Relaxed structures: amorphous SiO2/HfO2 with an oxide layer of 75% Be and 25% Dy

Each slab has the added oxide between SiO2 below and HfO2 above. Learned potentials melted, quenched and relaxed it. DFT then relaxed only its middle, for up to 12 steps.

A slab (Be6Dy2Hf24O105Si24), relaxed in r2SCAN:
161
Lattice="10.5 0 0 0 10.5 0 0 0 28" pbc="T T F"
O 8.869 8.301 5.347
O 10.175 5.834 5.468
O 0.759 0.532 5.605
O 6.502 7.397 5.594
O 6.655 10.052 5.597
O 6.299 2.237 5.734
O 0.396 3.266 5.65
O 8.28 4 5.749
O 0.887 8.255 5.909
Si 10.03 7.358 6.035
Si 7.415 8.677 5.992
Si 9.808 4.388 6.143
O 5.803 4.938 6.146
Si 6.811 3.659 6.34
Si 0.844 1.93 6.455
Si 6.358 0.833 6.578
Si 0.954 9.727 6.59
Si 6.037 6.415 6.79
O 2.39 1.992 7.018
O 4.859 0.7 7.294
O 2.43 9.941 7.258
O 4.779 7.23 7.431
O 7.738 0.859 7.477
O 9.678 7.114 7.598
O 7.6 8.695 7.634
O 10.159 9.803 7.612
Si 3.263 0.778 7.729
O 10.222 1.77 7.655
O 9.866 4.404 7.758
O 6.827 3.411 7.937
O 7.197 6.24 7.948
Si 9.21 0.554 8.124
Si 8.287 7.394 8.367
O 2.878 5.903 8.499
O 1.61 3.684 8.841
O 4.265 3.652 8.756
Si 3.914 7.117 8.775
Si 5.865 3.54 9.209
Si 0.096 4.151 9.152
O 3.259 0.82 9.343
Si 2.934 4.474 9.274
O 3.147 8.319 9.516
O 8.974 0.401 9.705
O 0.056 5.579 9.884
O 4.934 6.625 9.923
O 8.58 7.526 9.882
O 5.945 2.148 9.969
O 6.492 4.668 10.218
O 10.084 3.124 10.318
O 0.918 7.917 10.81
Si 2.987 0.762 10.92
O 2.761 4.69 10.914
Si 5.93 5.962 10.997
Si 2.475 8.285 11.01
Si 10.494 6.609 11.08
O 1.626 1.604 11.156
Si 8.52 0.155 11.264
Be 8.181 7.852 11.345
O 6.92 0.419 11.504
Si 5.9 1.657 11.492
Si 0.183 2.22 11.517
O 2.673 9.793 11.541
O 6.723 7.189 11.717
O 4.308 1.24 11.764
O 8.664 9.216 11.848
O 9.529 1.238 12.038
Be 3.521 5.602 11.977
O 9.216 6.837 12.051
O 3.192 7.292 12.135
Be 1.611 4.576 12.344
O 5.03 5.499 12.277
O 0.788 5.898 12.383
O 6.434 2.715 12.548
O 0.682 3.235 12.819
O 2.783 4.941 13.34
Dy 5.263 7.615 13.404
Be 6.016 3.117 13.885
Hf 10.148 7.042 13.863
Be 2.561 6.383 14.026
O 0.008 8.894 14.113
O 1.155 1.021 14.219
Be 1.085 9.973 14.282
Si 0.763 2.547 14.402
O 4.711 2.554 14.544
O 6.21 4.507 14.636
O 8.749 5.857 14.646
O 5.346 9.329 14.727
O 3.897 6.546 14.841
O 2.502 9.468 14.81
Hf 3.987 4.388 14.893
O 1.364 6.695 14.946
Dy 4.057 0.534 15.246
O 9.908 2.853 15.22
O 2.052 3.257 15.222
Si 7.315 5.548 15.276
O 6.524 6.975 15.289
Hf 2.079 8.146 16.255
Hf 5.837 8.527 16.527
O 7.703 4.82 16.73
O 3.745 4.438 16.876
O 0.659 9.267 16.943
O 5.506 0.344 17.012
O 7.595 9.129 17.006
Hf 9.255 3.228 17.09
O 0.454 4.534 17.105
O 3.814 8.902 17.102
O 3.068 1.411 17.331
Hf 2.04 3.177 17.326
O 8.08 1.766 17.584
O 0.389 1.988 17.791
O 5.696 6.823 17.919
O 2.164 6.763 17.968
Hf 7.39 0.071 18.286
Hf 0.434 0.051 18.399
O 9.188 6.823 18.377
Hf 3.998 10.459 18.428
Hf 4.089 5.633 18.489
Hf 7.482 5.776 18.55
Hf 0.396 5.864 18.554
O 2.294 4.304 19.017
O 9.098 4.312 18.96
O 5.702 4.532 19.032
O 9.2 9.87 19.011
O 5.724 9.561 19.068
O 2.177 9.782 19.059
O 0.447 0.347 20.627
O 3.951 0.342 20.627
O 7.455 0.346 20.631
O 0.451 5.597 20.639
O 3.953 5.592 20.636
O 7.458 5.595 20.635
O 0.454 3.07 20.835
O 3.951 3.066 20.825
O 7.456 3.069 20.83
O 0.455 8.317 20.827
O 3.956 8.315 20.821
O 7.459 8.317 20.825
Hf 2.204 4.184 21.123
Hf 5.703 4.183 21.116
Hf 9.205 4.186 21.124
Hf 2.205 9.432 21.107
Hf 5.707 9.433 21.11
Hf 9.206 9.436 21.113
Hf 0.453 1.594 22.217
Hf 3.951 1.595 22.212
Hf 7.453 1.597 22.217
Hf 3.957 6.848 22.217
Hf 7.458 6.849 22.218
Hf 0.456 6.851 22.222
O 2.201 0.301 22.578
O 5.703 0.302 22.583
O 9.203 0.304 22.588
O 2.205 2.743 22.65
O 5.7 2.743 22.64
O 9.203 2.745 22.649
O 2.205 5.555 22.593
O 5.708 5.553 22.588
O 9.205 5.556 22.597
O 2.208 7.998 22.64
O 5.707 7.995 22.639
O 9.207 8 22.645

A slab (Be6Dy2Hf24O105Si24), relaxed in r2SCAN:
161
Lattice="10.5 0 0 0 10.5 0 0 0 28" pbc="T T F"
O 4.819 0.511 5.3
O 2.461 5.691 5.464
O 5.513 8.206 5.452
O 10.147 10.12 5.54
O 2.208 0.648 5.628
O 5.112 5.533 5.641
O 7.657 6.452 5.605
O 1.726 8.403 5.567
O 7.354 10.024 5.568
O 3.628 3.132 5.654
O 10.402 6.494 5.834
Si 5.764 9.775 5.895
Si 3.611 1.467 5.977
Si 6.106 6.777 6.044
Si 1.202 9.896 6.047
Si 3.704 4.766 6.067
Si 1.471 6.856 6.101
Si 8.765 9.824 6.385
Si 8.962 6.721 6.576
O 8.879 8.307 6.981
O 5.441 9.821 7.502
O 8.666 0.412 7.574
O 3.866 1.414 7.577
O 6.324 6.992 7.649
O 8.414 3.063 7.722
O 3.632 4.993 7.687
O 1.766 6.825 7.71
O 1.096 9.805 7.651
O 8.94 5.704 7.855
Si 5.03 0.634 8.394
O 6.371 1.542 8.444
Si 7.987 1.631 8.371
Si 3.048 6.274 8.532
Si 8.961 4.293 8.652
O 4.09 7.516 8.73
O 0.04 3.918 9.013
Si 5.633 7.293 9.098
Si 0.689 10.359 9.08
O 0.957 1.424 9.178
O 8.938 1.741 9.741
O 4.566 0.231 9.841
Si 10.421 2.493 9.891
O 7.984 4.365 9.913
O 2.774 5.664 9.977
O 5.793 5.924 10.016
O 6.115 8.575 9.979
O 0.154 9.517 10.236
Si 7.094 5.348 10.842
Si 5.446 9.786 10.848
O 7.957 6.548 11.343
O 0.223 2.653 11.452
O 6.561 0.202 11.555
Dy 3.753 4.834 11.664
O 4.359 9.362 11.908
O 6.448 4.327 11.966
O 2.832 2.667 12.051
O 10.427 7.076 12.243
O 1.49 4.787 12.429
Be 8.966 6.717 12.42
Si 1.348 3.179 12.525
Dy 0.064 9.29 12.542
O 1.928 10.23 12.546
O 3.966 6.611 12.686
Be 1.07 6.216 12.753
Si 7.185 0.485 13.045
Si 3.407 10.014 13.05
O 8.568 10.113 13.074
O 7.235 2.104 13.198
Be 3.532 2.383 13.45
Si 7.154 3.708 13.367
O 8.654 4.298 13.672
O 3.969 0.893 13.785
O 8.363 6.814 13.886
O 1.049 2.585 14.001
O 1.78 6.985 13.984
Si 3.412 7.235 14.042
O 3.713 3.762 14.104
O 3.583 8.86 14.179
O 6.429 10.271 14.305
O 6.29 4.388 14.515
O 10.185 8.499 14.661
Si 8.762 5.512 14.805
Be 0.473 7.182 14.831
Hf 7.954 8.766 14.808
O 10.359 5.741 15.194
O 0.161 0.489 15.328
O 4.144 6.585 15.325
Si 1.038 1.786 15.441
Hf 4.718 4.446 15.646
O 6.697 7.588 15.61
Hf 4.622 0.431 15.885
O 2.555 1.495 16.04
O 5.264 2.37 15.973
Be 10.368 9.579 15.952
O 8.107 5.221 16.237
O 8.764 9.385 16.471
O 3.647 9.289 16.622
O 0.609 2.852 16.662
O 2.083 5.788 16.916
Hf 5.213 7.821 16.884
O 6.084 9.817 16.921
O 0.825 8.874 17.002
O 7.606 2.309 17.057
Hf 0.321 4.889 17.224
O 5.29 5.777 17.355
O 3.996 3.731 17.745
O 9.738 6.628 17.794
Be 0.311 7.708 17.857
O 4.196 1.097 17.95
Hf 2.473 2.251 18.05
Hf 5.799 2.422 17.953
Hf 7.836 5.717 18.171
Hf 2.458 9.216 18.229
Hf 7.749 9.673 18.193
Hf 3.345 5.692 18.406
O 9.341 0.371 18.527
Hf 8.798 2.222 18.536
O 9.373 4.198 18.48
O 3.931 7.641 18.516
O 6.988 7.654 18.546
O 1.653 0.571 18.768
O 1.612 4.105 18.773
O 6.766 0.83 18.906
O 6.709 4.064 18.852
O 1.428 7.553 18.895
O 2.736 2.35 20.429
O 7.989 2.35 20.447
O 2.731 5.849 20.428
O 7.984 5.854 20.446
O 2.737 9.363 20.43
O 7.992 9.36 20.447
O 0.206 2.35 20.633
O 5.463 2.353 20.639
O 0.204 5.849 20.63
O 5.458 5.854 20.633
O 0.209 9.352 20.635
O 5.464 9.355 20.638
Hf 1.324 0.602 20.915
Hf 6.578 0.604 20.932
Hf 1.32 4.1 20.912
Hf 6.574 4.103 20.929
Hf 1.318 7.601 20.911
Hf 6.573 7.603 20.93
Hf 9.241 2.348 22.029
Hf 3.983 2.352 22.02
Hf 9.238 5.848 22.029
Hf 3.982 5.852 22.017
Hf 3.986 9.355 22.018
Hf 9.243 9.35 22.03
O 2.692 0.607 22.39
O 7.947 0.603 22.408
O 10.39 0.599 22.45
O 2.689 4.104 22.386
O 5.129 4.105 22.447
O 7.942 4.101 22.403
O 10.385 4.099 22.447
O 2.689 7.604 22.38
O 5.128 7.603 22.448
O 7.943 7.603 22.403
O 10.386 7.597 22.445
O 5.133 0.602 22.452

A slab (Be6Dy2Hf24O105Si24), relaxed in r2SCAN:
161
Lattice="10.5 0 0 0 10.5 0 0 0 28" pbc="T T F"
O 3.032 5.545 5.345
O 3.666 2.724 5.422
O 1.016 7.548 5.38
O 8.821 7.913 5.647
O 10.329 9.98 5.571
O 4.324 0.111 5.807
O 6.169 8.656 5.77
O 1.853 0.997 5.953
O 6.963 6.157 6.01
Si 2.386 6.914 6.027
O 3.54 8.05 6.008
Si 10.304 8.427 6.049
O 9.912 2.078 6.067
Si 3.625 4.202 6.112
Si 3.38 1.358 6.274
Si 7.364 7.682 6.314
Si 0.332 0.782 6.389
Si 4.714 9.126 6.351
O 7.902 3.769 6.499
O 5.187 4.408 6.479
O 10.488 4.592 6.791
Si 9.413 3.357 6.934
Si 6.7 4.818 6.856
O 2.556 3.998 7.335
O 1.871 6.428 7.511
Si 1.29 4.928 7.747
O 10.494 8.426 7.679
O 3.558 1.579 7.881
O 7.48 7.823 7.913
O 0.295 0.471 7.992
O 4.841 9.188 7.953
O 9.469 2.91 8.495
O 6.757 5.049 8.468
Si 10.331 9.633 8.768
Si 6.075 8.354 8.855
O 8.825 0.17 9.138
O 4.723 3.605 9.095
Si 3.737 2.329 9.252
O 0.768 4.884 9.266
Si 8.713 1.792 9.475
Si 6.292 3.93 9.55
O 5.326 7.033 9.515
O 7.2 2.555 9.627
O 2.526 3.078 10.016
O 6.564 9.208 10.095
O 0.297 9.228 10.201
O 4.195 1.189 10.325
Si 0.585 5.308 10.802
O 6.215 4.862 10.904
Si 5.201 6.191 10.906
O 1.017 6.854 10.919
O 9.403 1.914 10.95
O 3.726 5.49 10.963
Si 3.002 4.069 11.246
O 9.606 4.99 11.385
Si 0.544 8.272 11.493
O 1.553 4.468 11.813
Si 4.299 1.556 11.891
O 3.991 3.133 12.146
O 5.444 7.166 12.191
O 1.77 9.069 12.217
Dy 6.538 9.331 12.196
O 5.752 1.064 12.352
Si 9.596 1.643 12.514
O 9.794 8.093 12.462
O 0.465 0.816 12.837
O 3.164 0.795 12.821
Si 9.418 4.646 12.974
O 8.321 0.786 13.131
Si 1.788 10.423 13.086
O 9.688 3.075 13.27
Be 6.797 1.587 13.427
O 8.043 5.395 13.471
Be 4.768 7.679 13.579
O 4.806 9.215 13.553
Be 6.753 4.484 13.677
O 7.032 3.001 13.843
O 10.457 5.509 13.872
O 7.657 8.632 14.021
Hf 9.265 7.279 14.292
O 5.424 4.686 14.417
O 2.599 5.028 14.621
Be 1.313 5.892 14.608
O 2.079 9.989 14.627
O 6.272 0.72 14.834
O 4.3 6.993 14.829
Hf 4.242 0.095 14.908
Si 4.117 5.422 15.016
O 0.858 7.329 15.118
Hf 8.142 10.303 15.064
O 9.939 9.26 15.185
Be 1.093 8.908 15.352
O 4.007 2.047 15.754
Dy 6.297 2.89 15.935
O 8.651 6.889 16.209
O 8.456 1.538 16.298
O 4.229 4.761 16.59
O 4.267 9.776 16.624
O 1.005 1.816 16.694
O 8.065 4.166 16.723
O 0.946 4.36 16.754
Hf 2.671 3.074 16.932
O 7.992 9.517 16.911
O 1.21 9.148 17.007
Hf 9.776 3.015 17.113
Hf 9.701 8.391 17.158
O 6.18 1.577 17.815
Be 2.447 8.467 17.797
O 6.3 6.816 17.905
O 2.681 6.951 18.021
Hf 7.957 5.665 18.052
Hf 4.637 0.33 18.283
Hf 1.078 0.472 18.271
Hf 7.898 0.51 18.273
O 2.912 1.61 18.311
Hf 1.097 5.634 18.322
Hf 4.719 5.784 18.312
O 9.939 6.83 18.379
O 9.747 1.626 18.549
O 2.756 4.327 18.706
O 9.777 4.324 18.728
O 6.223 4.455 18.738
O 9.809 9.658 18.747
O 2.788 9.596 18.804
O 6.278 9.767 18.847
O 1.027 0.312 20.397
O 4.535 0.314 20.392
O 8.037 0.308 20.401
O 1.024 5.559 20.398
O 4.533 5.559 20.394
O 8.029 5.558 20.397
O 1.028 3.035 20.586
O 4.531 3.038 20.587
O 8.028 3.031 20.587
O 1.032 8.287 20.589
O 4.536 8.289 20.577
O 8.038 8.284 20.589
Hf 2.778 4.155 20.879
Hf 6.282 4.155 20.881
Hf 9.777 4.154 20.879
Hf 2.785 9.406 20.875
Hf 6.288 9.407 20.876
Hf 9.785 9.407 20.887
Hf 1.03 1.571 21.978
Hf 4.532 1.572 21.976
Hf 8.03 1.57 21.982
Hf 1.029 6.821 21.978
Hf 4.532 6.824 21.971
Hf 8.031 6.819 21.979
O 2.786 0.282 22.343
O 6.282 0.283 22.345
O 2.78 5.535 22.343
O 6.282 5.533 22.35
O 9.779 5.53 22.35
O 9.785 0.282 22.358
O 2.779 2.723 22.406
O 6.28 2.724 22.411
O 9.778 2.722 22.407
O 2.785 7.974 22.4
O 6.28 7.974 22.401
O 9.782 7.972 22.414

A slab (Be6Dy2Hf24O105Si24), relaxed in r2SCAN:
161
Lattice="10.5 0 0 0 10.5 0 0 0 28" pbc="T T F"
O 9.397 2.346 5.231
O 8.346 4.826 5.238
O 0.727 4.237 5.264
Si 9.644 3.925 5.633
O 1.41 1.772 5.701
O 10.32 10.194 5.722
O 6.551 6.678 5.844
O 3.377 3.662 5.908
Si 10.37 1.303 6.017
Si 1.814 3.294 6.111
O 2.364 9.515 6.226
Si 7.235 5.285 6.354
O 4.699 8.564 6.45
O 6.019 4.172 6.5
Si 0.819 9.331 6.677
O 4.219 6.012 6.769
Si 5.361 7.169 6.837
Si 4.443 4.417 6.892
O 0.429 7.787 7.005
O 9.6 4.135 7.22
Si 3.451 9.07 7.354
O 9.992 1.498 7.598
O 1.483 3.366 7.709
O 7.773 5.666 7.864
O 2.749 7.837 8.192
O 0.869 9.965 8.177
Si 0.24 4.218 8.338
O 4.112 3.984 8.417
O 0.948 5.666 8.45
Si 1.226 7.245 8.353
O 5.928 7.349 8.364
O 4.053 10.207 8.357
Si 10.428 0.563 8.852
Si 7.219 6.646 9.041
O 8.322 7.721 9.597
O 9.272 10.211 9.658
O 10.193 3.946 9.836
O 0.88 7.826 9.805
Si 4.315 10.139 9.906
O 0.786 1.34 9.956
Si 3.879 3.939 10.025
O 6.635 5.75 10.214
O 5.811 0.091 10.283
O 4.058 8.606 10.403
O 2.663 3.005 10.537
O 5.291 3.472 10.632
Si 8.829 8.929 10.579
O 3.254 0.541 10.683
O 3.449 5.356 10.738
Si 2.046 1.572 10.936
O 7.876 3.518 10.915
Si 6.542 4.406 11.101
Si 9.38 4.036 11.284
Si 0.979 7.888 11.388
O 7.663 9.345 11.611
O 10.007 8.49 11.682
Si 6.332 10.247 11.788
O 9.252 5.482 12.012
O 1.435 6.466 12.042
Si 3.852 8.553 11.998
O 2.148 8.935 12.053
Si 2.942 5.834 12.192
O 10.01 3.05 12.385
O 1.609 1.279 12.475
O 5.169 9.324 12.528
O 6.251 4.932 12.57
O 6.535 1.007 12.714
O 3.871 7.09 12.656
Be 1.884 10.328 13.139
O 3.068 4.736 13.418
Be 8.915 5.831 13.435
Dy 10.482 1.897 14.007
Be 6.574 4.687 13.972
O 0.596 9.944 13.987
O 3.211 10.253 13.96
O 9.417 6.992 14.395
O 8.008 4.969 14.501
Dy 6.476 1.729 14.62
O 5.356 3.716 14.62
Si 4.016 4.648 14.739
O 8.584 1.365 14.922
Hf 0.295 8.27 14.981
O 4.729 6.087 15.058
O 2.014 7.245 15.105
Be 3.71 7.324 15.341
O 4.853 8.57 15.262
Si 3.998 9.985 15.284
Be 6.41 8.542 15.653
O 5.007 0.62 15.81
O 3.209 4.469 16.163
O 0.026 4.662 16.193
O 7.345 9.687 16.21
Hf 8.75 5.666 16.282
O 2.917 9.676 16.502
O 6.823 7.284 16.563
O 10.42 9.716 16.562
O 2.927 1.903 16.66
O 10.465 1.871 16.696
O 6.902 4.695 16.781
O 10.35 7.133 16.769
Hf 8.641 0.69 16.887
Hf 1.59 5.904 16.91
O 6.84 1.719 16.983
O 3.495 7.032 16.996
Hf 5.29 5.923 17.138
Hf 1.548 0.619 17.19
Be 5.406 0.752 17.431
Hf 3.327 3.162 18.124
O 8.886 4.547 18.07
O 5.221 9.739 18.111
Hf 10.399 3.313 18.204
Hf 6.881 3.275 18.25
O 1.69 4.435 18.3
Hf 7.013 8.542 18.289
Hf 10.327 8.483 18.319
Hf 3.451 8.627 18.292
O 5.016 4.393 18.387
O 8.633 9.806 18.469
O 5.061 1.877 18.62
O 1.587 7.158 18.635
O 1.64 9.692 18.634
O 8.702 2.017 18.667
O 5.271 7.217 18.744
O 8.614 7.259 18.727
O 1.613 1.917 18.78
O 3.391 3.087 20.362
O 6.891 3.089 20.363
O 10.385 3.091 20.364
O 3.39 8.339 20.374
O 6.892 8.341 20.376
O 10.384 8.342 20.377
O 3.393 0.56 20.56
O 6.894 0.561 20.563
O 10.392 0.563 20.563
O 3.393 5.814 20.566
O 6.895 5.814 20.568
O 10.393 5.816 20.57
Hf 1.642 1.676 20.846
Hf 5.144 1.675 20.846
Hf 8.642 1.679 20.848
Hf 1.643 6.928 20.86
Hf 5.145 6.927 20.859
Hf 8.643 6.932 20.863
Hf 3.393 4.338 21.948
Hf 6.894 4.338 21.951
Hf 10.393 4.34 21.952
Hf 3.393 9.594 21.955
Hf 6.893 9.593 21.957
Hf 10.392 9.595 21.958
O 1.642 3.046 22.316
O 5.143 3.045 22.318
O 8.641 3.046 22.323
O 1.64 8.299 22.33
O 5.142 8.298 22.331
O 8.64 8.299 22.338
O 1.644 0.241 22.377
O 5.142 0.241 22.377
O 8.643 0.242 22.38
O 1.646 5.486 22.382
O 5.143 5.485 22.381
O 8.645 5.487 22.384

A slab (Be6Dy2Hf24O105Si24), relaxed in r2SCAN:
161
Lattice="10.5 0 0 0 10.5 0 0 0 28" pbc="T T F"
O 9.19 0.723 5.187
O 6.332 1.3 5.166
O 3.861 0.31 5.33
O 1.359 10.039 5.413
O 3.289 8.157 5.593
O 3.444 5.372 5.746
Si 7.74 1.018 5.941
Si 4.929 1.329 6.02
Si 2.856 9.693 5.976
Si 10.483 0.13 6.058
O 4.402 2.863 6.1
Si 3.821 6.833 6.372
O 5.456 6.79 6.389
O 1.947 3.514 6.745
Si 3.469 4.04 6.695
O 7.414 4.981 6.659
O 7.447 10.14 6.722
O 8.003 7.577 6.755
O 0.426 1.409 6.928
O 7.867 2.301 6.927
O 9.841 3.925 6.893
O 9.927 9.384 6.931
Si 6.879 6.454 7.084
Si 0.567 2.962 7.319
Si 8.284 3.799 7.355
Si 8.409 9.022 7.36
O 5.157 0.792 7.554
O 3.045 9.826 7.606
O 3.082 6.84 7.851
O 3.98 4.497 8.2
O 5.314 8.679 8.374
Si 4.472 10.071 8.379
O 6.716 6.516 8.703
O 0.556 2.949 8.938
O 8.104 3.951 8.947
Si 3.448 5.777 9.026
O 8.279 9.181 8.952
Si 5.735 7.537 9.475
O 7.39 1.538 9.574
O 4.198 10.441 9.945
O 4.507 6.566 10.017
Si 7.256 3.129 10.057
O 2.48 5.043 10.087
Si 0.756 2.215 10.336
O 5.913 3.899 10.327
O 2.188 1.495 10.393
O 10.045 1.159 10.49
Si 7.979 8.89 10.53
O 6.484 8.253 10.695
Si 8.462 1.216 10.788
Si 3.398 0.717 11.14
O 0.342 6.049 11.068
O 9.007 7.827 11.102
Si 1.402 4.899 11.336
O 0.742 3.429 11.411
O 8.055 10.272 11.393
O 8.121 2.704 11.468
O 4.366 1.944 11.761
Dy 4.543 4.354 11.823
Si 10.234 7.252 11.971
O 0.863 8.403 12.094
O 2.7 10.218 12.232
O 2.415 5.03 12.577
O 5.115 0.055 13.001
Si 1.396 9.607 13.031
O 0.312 0.314 13.125
O 6.019 3.357 13.112
Si 5.327 1.7 13.246
O 9.777 6.625 13.356
O 6.856 6.675 13.778
O 4.225 8.14 13.774
Be 2.77 5.136 14.076
O 4.373 5.211 14.095
O 6.718 1.319 14.172
O 9.371 2.103 14.209
Si 4.628 9.635 14.222
O 4.219 2.396 14.264
Si 0.242 1.269 14.475
Hf 7.653 3.123 14.475
Be 4.996 3.791 14.571
O 1.473 9.054 14.584
O 1.649 1.939 14.746
Hf 8.479 6.706 14.848
Hf 5.284 6.92 14.957
O 3.529 10.465 15.117
Be 3.127 1.65 15.155
O 8.718 4.675 15.2
O 9.076 8.6 15.153
O 5.831 9.262 15.315
Dy 8.038 0.011 15.42
O 2.085 4.914 15.359
Be 0.043 9.114 15.509
O 10.306 0.267 15.73
O 6.071 3.935 15.656
O 6.898 6.988 16.343
O 7.992 2.302 16.476
O 3.814 7.559 16.499
O 3.478 2.326 16.623
Hf 2.557 9.225 16.59
O 0.692 8.364 16.773
Be 5.634 9.711 16.845
O 0.388 3.116 17.04
Hf 2.296 3.985 17.002
Hf 9.059 4.028 17.138
Be 5.838 4.346 17.139
O 9.517 5.968 17.325
O 6.926 10.346 17.298
O 4.397 4.894 17.511
O 4.335 10.033 17.578
O 1.926 0.254 17.802
O 7.179 4.768 17.923
O 1.901 5.608 18.17
Hf 3.816 1.344 18.312
Hf 0.38 1.43 18.291
Hf 3.811 6.644 18.325
Hf 7.479 6.746 18.268
Hf 0.437 7.107 18.283
O 9.281 0.347 18.391
Hf 7.568 1.402 18.352
O 5.647 2.243 18.708
O 5.663 7.527 18.78
O 2.296 8.051 18.775
O 2.211 2.634 18.872
O 9.095 2.858 18.856
O 9.101 7.861 18.88
O 0.417 1.432 20.465
O 3.913 1.433 20.466
O 7.415 1.432 20.466
O 0.417 6.683 20.469
O 3.914 6.682 20.47
O 7.412 6.684 20.47
O 0.414 3.954 20.658
O 3.915 3.954 20.662
O 7.415 3.954 20.66
O 0.414 9.204 20.66
O 3.917 9.207 20.659
O 7.413 9.204 20.663
Hf 9.164 2.836 20.95
Hf 2.164 2.836 20.95
Hf 5.664 2.837 20.951
Hf 2.165 8.087 20.953
Hf 5.663 8.085 20.956
Hf 9.164 8.086 20.954
Hf 0.415 0.171 22.046
Hf 3.916 0.171 22.048
Hf 7.415 0.17 22.049
Hf 0.415 5.42 22.048
Hf 7.415 5.42 22.049
Hf 3.914 5.42 22.051
O 2.163 1.46 22.423
O 5.665 1.454 22.418
O 9.164 1.456 22.419
O 2.164 6.711 22.426
O 5.662 6.705 22.425
O 9.165 6.707 22.423
O 2.162 4.269 22.477
O 5.665 4.265 22.48
O 9.165 4.267 22.477
O 2.166 9.52 22.476
O 5.664 9.514 22.485
O 9.165 9.517 22.481

A slab (Be6Dy2Hf24O105Si24), relaxed in r2SCAN:
161
Lattice="10.5 0 0 0 10.5 0 0 0 28" pbc="T T F"
O 3.067 4.83 5.245
O 4.667 7.1 5.313
O 5.625 4.54 5.365
O 2.52 8.545 5.44
O 5.421 1.825 5.626
O 1.335 2.779 5.655
O 0.708 10.421 5.698
Si 4.436 5.567 5.759
O 0.04 7.7 5.775
O 4.965 9.688 5.758
O 9.241 5.176 5.886
Si 4.02 8.399 6.05
O 3.071 0.876 6.146
O 7.597 3.036 6.124
Si 5.995 3.208 6.23
Si 1.106 8.886 6.158
Si 1.522 1.25 6.261
Si 2.011 4.146 6.287
Si 4.64 0.647 6.392
Si 10.241 6.297 6.553
O 1.077 5.396 6.741
Si 8.636 4.002 6.855
O 4.352 5.691 7.38
O 9.753 3.099 7.596
O 2.792 3.655 7.64
O 3.855 8.33 7.679
O 1.115 1.322 7.805
O 5.402 3.393 7.754
O 1.316 8.785 7.784
O 5.012 0.699 7.976
O 7.817 4.798 8.011
O 9.558 6.74 7.972
Si 4.153 4.334 8.239
Si 10.461 2.067 8.614
Si 2.661 8.774 8.702
Si 8.626 5.834 8.941
Si 4.259 0.739 9.379
O 9.562 1.011 9.401
O 7.583 7.002 9.386
O 3.294 1.993 9.524
O 3.25 10.005 9.527
O 0.877 3.014 9.681
O 3.532 4.437 9.808
O 2.106 7.761 9.885
Si 2.397 3.108 10.205
O 9.342 5.224 10.276
O 5.406 6.112 10.366
O 5.389 0.905 10.506
Si 6.674 6.988 10.722
O 0.476 9.659 10.729
Si 9.726 0.21 10.833
Be 4.315 5.348 10.966
O 8.377 9.855 11.075
Si 1.156 8.226 11.152
O 6.223 8.461 11.276
O 10.497 7.147 11.578
O 2.487 3.014 11.819
Si 9.311 6.006 11.752
O 9.878 1.358 11.947
O 7.744 6.473 11.855
Si 5.167 0.916 12.104
Si 7.234 9.402 12.114
O 3.868 0.036 12.408
O 4.076 4.986 12.37
O 2.232 8.426 12.354
O 6.502 0.247 12.712
O 5 2.476 12.662
Si 3.641 3.552 12.866
O 9.453 5.189 13.152
Si 3.29 9.254 13.261
O 7.833 8.655 13.422
O 10.26 9.695 13.418
O 7.75 2.819 13.49
Be 0.945 0.062 13.702
Hf 9.267 1.555 13.848
Be 6.234 2.919 13.893
O 4.398 8.463 14.043
O 2.284 10.084 14.282
O 0.748 1.434 14.425
O 3.318 3.547 14.433
O 6.256 4.492 14.441
Si 9.06 9.166 14.371
Hf 8.26 4.51 14.65
O 8.55 0.104 14.983
O 5.58 2.2 15.162
O 9.504 8.012 15.372
O 9.248 2.933 15.524
Hf 4.734 4.154 15.802
Hf 1.972 0.783 15.968
Dy 5.217 8.065 16.006
O 8.003 5.387 16.54
O 5.061 5.96 16.513
O 2.672 6.898 16.679
Be 2.064 8.268 16.719
O 2.741 9.607 16.727
O 0.266 0.349 16.901
O 7.217 8.022 16.948
O 5.302 10.051 16.893
Hf 5.67 1.507 16.976
O 3.401 1.732 17.041
O 0.159 5.681 17.01
Hf 9.069 7.18 17.143
O 7.563 1.057 17.192
Hf 9.367 1.836 17.284
O 3.368 4.239 17.393
O 5.999 3.473 17.467
Be 1.35 6.559 17.498
Be 2.561 2.985 17.566
O 0.776 8.087 17.56
O 1.013 2.886 17.732
Hf 3.862 6.06 18.227
O 4.357 8.089 18.348
Hf 7.268 4.733 18.419
Dy 7.259 9.684 18.422
O 8.915 3.379 18.454
Hf 3.842 9.965 18.534
Hf 0.144 4.526 18.599
O 9.085 8.536 18.649
Hf 0.216 9.727 18.662
O 9.235 0.613 19.027
O 1.855 5.886 18.97
O 8.973 5.862 19.019
O 2.017 0.197 19.092
O 5.429 0.658 19.069
O 5.685 5.787 19.097
O 0.274 4.585 20.71
O 3.771 4.583 20.711
O 7.271 4.584 20.709
O 0.273 9.835 20.708
O 3.771 9.833 20.709
O 7.273 9.834 20.706
O 0.274 1.861 20.902
O 3.773 1.861 20.903
O 7.272 1.86 20.902
O 0.274 7.111 20.903
O 3.773 7.109 20.906
O 7.274 7.11 20.902
Hf 2.022 0.748 21.193
Hf 5.522 0.747 21.192
Hf 9.023 0.748 21.191
Hf 2.022 5.997 21.195
Hf 5.523 5.997 21.194
Hf 9.024 5.997 21.193
Hf 0.274 3.333 22.292
Hf 3.773 3.332 22.294
Hf 7.273 3.332 22.293
Hf 0.273 8.584 22.293
Hf 3.774 8.583 22.293
Hf 7.274 8.583 22.29
O 2.024 2.185 22.717
O 5.523 2.187 22.717
O 9.022 2.185 22.716
O 2.02 4.628 22.669
O 5.522 4.628 22.668
O 9.023 4.626 22.666
O 2.023 7.436 22.718
O 5.524 7.438 22.716
O 9.023 7.436 22.718
O 2.021 9.878 22.666
O 5.524 9.878 22.666
O 9.021 9.877 22.663
